Relaxed point defects in Mo2N (C2/m)

Each is one defect in a periodic cell, named by the atoms that it adds and removes. Nearby atoms may have rearranged, and its site needn't be the most stable one. Unless it was free, the lattice is the bulk crystal's, which may come from another functional.

One N vacancy (Mo60N29), relaxed in r2SCAN:
89
Lattice="8.909 -3.0078 -0.0003 2.9697 9.0233 -0.0001 -0.0152 -6.0156 12.0904" pbc="T T T"
Mo 8.916 -1.547 0.008
Mo 2.986 1.535 0.001
Mo 8.922 1.557 0.004
Mo 8.892 4.469 0.008
Mo 5.939 4.585 0.003
Mo 5.965 7.47 0.009
Mo 7.386 -2.968 1.812
Mo 4.43 -0.023 1.797
Mo 7.295 3.003 1.823
Mo 4.305 6.032 1.822
Mo 1.398 2.915 1.855
Mo 4.621 2.959 2.036
Mo 10.554 2.993 2.028
Mo 7.513 6.068 2.019
N 2.899 -1.464 2.129
Mo 7.623 -0.144 2.063
Mo 1.376 0.174 2.078
N 6.059 1.33 2.135
N 3.02 1.543 2.139
N 8.938 1.548 2.119
N 3.034 4.377 2.133
N 8.893 4.429 2.132
N 5.95 4.629 2.135
N 2.971 7.641 2.142
N 5.991 -1.438 2.152
N 7.4 -3.02 4.016
N 4.454 -0.005 4.025
N 10.415 0.017 4.03
N 7.409 3.001 4.031
N 4.451 6.033 4.032
Mo 8.917 -1.504 4.068
Mo 8.915 -4.483 4.284
Mo 2.972 -1.514 4.262
Mo 5.954 -1.487 4.294
Mo 2.968 1.503 4.274
Mo 5.934 1.496 4.272
Mo 8.907 1.514 4.254
Mo 2.975 4.501 4.262
Mo 5.937 4.534 4.27
Mo 8.917 4.488 4.258
Mo 4.448 -3.006 5.983
Mo 1.483 0.004 5.978
Mo 7.425 0.005 5.976
Mo 4.451 3.013 5.982
Mo 10.386 3.007 5.988
Mo 1.47 -3.005 6.107
Mo 7.418 -2.997 6.099
Mo 4.441 0.003 6.108
Mo 10.374 -0.008 6.102
Mo 7.406 3.011 6.103
Mo 2.955 -4.495 7.822
Mo 5.928 -4.519 7.81
Mo 8.887 -4.491 7.813
Mo 2.952 -1.514 7.818
Mo 5.925 -1.494 7.814
Mo 8.888 -1.519 7.828
Mo 2.946 1.531 7.811
Mo 5.929 1.494 7.812
Mo 8.904 1.51 7.814
Mo 2.948 4.497 7.811
N 7.411 0.002 8.049
N 7.413 -6.013 8.06
N 4.443 -3.007 8.054
N 1.477 0.002 8.051
N 4.445 3.012 8.056
N 8.857 -7.641 9.968
N 5.885 -4.641 9.957
N 2.918 -4.383 9.963
N 8.851 -4.381 9.956
N 2.916 -1.631 9.962
N 8.856 -1.628 9.965
N 5.884 -1.373 9.958
N 5.88 1.374 9.958
N 2.919 1.629 9.954
N 8.853 1.634 9.956
Mo 4.264 -6.021 10.068
Mo 1.302 -3.002 10.061
Mo 7.243 -3.004 10.061
Mo 4.27 -0.004 10.057
Mo 10.217 0.002 10.061
Mo 7.524 -6.014 10.278
Mo 4.558 -3.01 10.272
Mo 10.485 -3.007 10.27
Mo 7.519 0.004 10.266
Mo 4.549 3.007 10.275
Mo 5.917 -7.502 12.08
Mo 5.913 -4.528 12.087
Mo 2.954 -1.54 12.086
Mo 2.941 1.542 12.083
